Relaxed surfaces of Ba3V2S8 (C2/c)

Miller indices refer to the conventional cell with roughly a = 17.3 Å, b = 6.8 Å, c = 11.9 Å, beta = 103.2°. A slab's termination, or an adsorbate's site, needn't be the most stable one. Unless it was free, the lattice is the bulk crystal's, which may come from another functional.

A (100) slab with H added as an adsorbate (6 Ba, 1 H, 16 S and 4 V atoms, net moment 1 μB), relaxed in r2SCAN with the first 14 atoms held:
27
Lattice="6.7422 0 0 0 11.64 0 0 0 22.2915" pbc="T T F"
Ba 1.773 4.84 6.863
Ba 4.969 10.66 6.863
S 6.704 1.865 6.963
S 0.038 7.685 6.963
S 5.053 4.885 7.107
S 1.689 10.705 7.107
S 3.259 1.931 7.244
S 3.483 7.751 7.244
V 5.063 2.89 7.859
V 1.679 8.71 7.859
S 1.482 4.863 9.792
S 5.26 10.683 9.792
Ba 1.306 0.959 9.896
Ba 5.436 6.779 9.896
S 5.244 2.866 10.006
S 1.479 8.67 10.003
V 1.57 4.767 11.931
V 4.895 10.528 11.932
S 2.987 11.458 12.528
S 1.567 2.76 12.636
S 3.34 5.739 12.635
S 5.017 8.532 12.679
S 6.644 5.76 12.803
Ba 4.811 2.949 12.937
H 0.758 0.023 13.006
Ba 1.771 8.497 12.952
S 6.195 0.111 13.383

A (100) slab with H added as an adsorbate (6 Ba, 1 H, 16 S and 4 V atoms, net moment 1 μB), relaxed in r2SCAN with the first 14 atoms held:
27
Lattice="6.7422 0 0 0 11.64 0 0 0 22.2915" pbc="T T F"
Ba 1.773 4.84 6.863
Ba 4.969 10.66 6.863
S 6.704 1.865 6.963
S 0.038 7.685 6.963
S 5.053 4.885 7.107
S 1.689 10.705 7.107
S 3.259 1.931 7.244
S 3.483 7.751 7.244
V 5.063 2.89 7.859
V 1.679 8.71 7.859
S 1.482 4.863 9.792
S 5.26 10.683 9.792
Ba 1.306 0.959 9.896
Ba 5.436 6.779 9.896
S 5.241 2.855 10.009
S 1.477 8.703 10.003
V 4.966 10.616 11.912
V 1.493 4.74 11.996
S 3.539 5.629 12.316
S 3.181 11.632 12.488
S 4.845 8.633 12.66
S 1.527 2.764 12.827
Ba 4.887 2.686 12.926
Ba 1.567 8.843 12.925
S 6.615 11.589 12.872
S 0.056 6.019 12.961
H 3.743 5.921 13.617

A (100) slab (6 Ba, 16 S and 4 V atoms), relaxed in r2SCAN with the first 14 atoms held:
26
Lattice="6.7422 0 0 0 11.64 0 0 0 22.2915" pbc="T T F"
Ba 1.773 4.84 6.863
Ba 4.969 10.66 6.863
S 6.704 1.865 6.963
S 0.038 7.685 6.963
S 5.053 4.885 7.107
S 1.689 10.705 7.107
S 3.259 1.931 7.244
S 3.483 7.751 7.244
V 5.063 2.89 7.859
V 1.679 8.71 7.859
S 1.482 4.863 9.792
S 5.26 10.683 9.792
Ba 1.306 0.959 9.896
Ba 5.436 6.779 9.896
S 5.258 2.869 10
S 1.479 8.696 9.999
V 1.666 4.843 11.935
V 5.065 10.666 11.933
S 3.464 5.807 12.557
S 3.268 11.635 12.552
S 1.676 2.849 12.686
S 5.035 8.668 12.676
S 6.718 0.032 12.831
S 0.02 5.866 12.825
Ba 4.951 2.892 12.93
Ba 1.767 8.719 12.93

A (100) slab (6 Ba, 16 S and 4 V atoms), relaxed in HSE06+D4 with the first 14 atoms held:
26
Lattice="6.7422 0 0 0 11.64 0 0 0 22.2915" pbc="T T F"
Ba 1.773 4.84 6.863
Ba 4.969 10.66 6.863
S 6.704 1.865 6.963
S 0.038 7.685 6.963
S 5.053 4.885 7.107
S 1.689 10.705 7.107
S 3.259 1.931 7.244
S 3.483 7.751 7.244
V 5.063 2.89 7.859
V 1.679 8.71 7.859
S 1.482 4.863 9.792
S 5.26 10.683 9.792
Ba 1.306 0.959 9.896
Ba 5.436 6.779 9.896
S 5.25 2.849 9.985
S 1.493 8.669 9.985
V 1.684 4.836 11.916
V 5.058 10.656 11.916
S 3.482 5.775 12.535
S 3.26 11.595 12.535
S 1.692 2.847 12.646
S 5.05 8.667 12.646
S 6.683 0.04 12.809
S 0.059 5.86 12.809
Ba 4.936 2.876 12.913
Ba 1.806 8.696 12.913

A (100) slab with H added as an adsorbate (6 Ba, 1 H, 16 S and 4 V atoms, net moment 1 μB), relaxed in HSE06+D4 with the first 14 atoms held:
27
Lattice="6.7422 0 0 0 11.64 0 0 0 22.2915" pbc="T T F"
Ba 1.773 4.84 6.863
Ba 4.969 10.66 6.863
S 6.704 1.865 6.963
S 0.038 7.685 6.963
S 5.053 4.885 7.107
S 1.689 10.705 7.107
S 3.259 1.931 7.244
S 3.483 7.751 7.244
V 5.063 2.89 7.859
V 1.679 8.71 7.859
S 1.482 4.863 9.792
S 5.26 10.683 9.792
Ba 1.306 0.959 9.896
Ba 5.436 6.779 9.896
S 5.263 2.863 9.986
S 1.461 8.639 9.976
V 1.6 4.769 11.897
V 4.844 10.529 11.901
S 2.877 11.358 12.438
S 3.364 5.768 12.542
S 1.635 2.777 12.591
S 5.05 8.551 12.658
S 6.675 5.75 12.766
Ba 4.864 3.056 12.893
Ba 1.792 8.465 12.903
H 0.64 0.066 13.015
S 6.072 0.193 13.343

A (100) slab with H added as an adsorbate (6 Ba, 1 H, 16 S and 4 V atoms, net moment 1 μB), relaxed in HSE06+D4 with the first 14 atoms held:
27
Lattice="6.7422 0 0 0 11.64 0 0 0 22.2915" pbc="T T F"
Ba 1.773 4.84 6.863
Ba 4.969 10.66 6.863
S 6.704 1.865 6.963
S 0.038 7.685 6.963
S 5.053 4.885 7.107
S 1.689 10.705 7.107
S 3.259 1.931 7.244
S 3.483 7.751 7.244
V 5.063 2.89 7.859
V 1.679 8.71 7.859
S 1.482 4.863 9.792
S 5.26 10.683 9.792
Ba 1.306 0.959 9.896
Ba 5.436 6.779 9.896
S 5.257 2.826 9.987
S 1.463 8.7 9.981
V 4.937 10.595 11.876
V 1.501 4.74 11.978
S 3.616 5.507 12.25
S 3.161 11.629 12.42
S 4.77 8.616 12.577
S 1.463 2.756 12.775
S 6.576 11.548 12.848
Ba 4.851 2.608 12.875
S 0.136 6.107 12.916
Ba 1.553 8.885 12.882
H 3.792 5.886 13.528
